Relaxed crystal structures

RbPO3 (Cmcm), relaxed in r2SCAN+rVV10:
{"group": "Cmcm", "cell": {"a": 5.867, "b": 12.674, "c": 4.832}, "sites": [["Rb", "4c", 0, 0.3516, 0.25], ["P", "4c", 0, 0.081, 0.25], ["O", "4a", 0, 0, 0], ["O", "8g", 0.219, 0.14, 0.25]]}

RbClO4 (I41/amd), relaxed in r2SCAN+rVV10:
{"group": "I4_1/amd", "origin": 2, "cell": {"a": 5.276, "c": 13.568}, "sites": [["Rb", "4a", 0, 0.75, 0.125], ["Cl", "4b", 0, 0.25, 0.375], ["O", "16h", 0, 0.0246, 0.3141]]}

RbIO4 (I41/a), no spin, relaxed in r2SCAN+rVV10:
{"group": "I4_1/a", "origin": 2, "cell": {"a": 5.897, "c": 12.705}, "sites": [["Rb", "4b", 0, 0.25, 0.625], ["I", "4a", 0, 0.25, 0.125], ["O", "16f", 0.1303, 0.0387, 0.2035]]}

RbClO4 (P6222), relaxed in r2SCAN+rVV10:
{"group": "P6_222", "cell": {"a": 7.949, "c": 7.175}, "sites": [["Rb", "3c", 0.5, 0, 0], ["Cl", "3d", 0.5, 0, 0.5], ["O", "12k", 0.4555, 0.1207, 0.3824]]}

RbClO4 (P21/m), relaxed in r2SCAN+rVV10:
{"group": "P2_1/m", "cell": {"a": 5.092, "b": 5.484, "c": 7.351, "beta": 110.14}, "sites": [["Rb", "2e", 0.602, 0.25, 0.7493], ["Cl", "2e", 0.9292, 0.25, 0.2704], ["O", "2e", 0.2334, 0.25, 0.3387], ["O", "2e", 0.832, 0.25, 0.4329], ["O", "4f", 0.828, 0.0341, 0.1527]]}

RbClO4 (P63mc), relaxed in r2SCAN+rVV10:
{"group": "P6_3mc", "cell": {"a": 5.866, "c": 7.652}, "sites": [["Rb", "2b", "1/3", "2/3", 0.556], ["Cl", "2b", "1/3", "2/3", -0.0021], ["O", "2b", "1/3", "2/3", 0.1868], ["O", "6c", 0.1987, 0.8013, 0.9341]]}

Rb2Si4O9 (P63/m), relaxed in r2SCAN+rVV10:
{"group": "P6_3/m", "cell": {"a": 6.708, "c": 9.536}, "sites": [["Rb", "4f", "1/3", "2/3", 0.0585], ["Si", "2b", 0, 0, 0], ["Si", "6h", 0.3665, 0.2284, 0.25], ["O", "6h", 0.4981, 0.0765, 0.25], ["O", "12i", 0.2329, 0.2002, 0.1064]]}
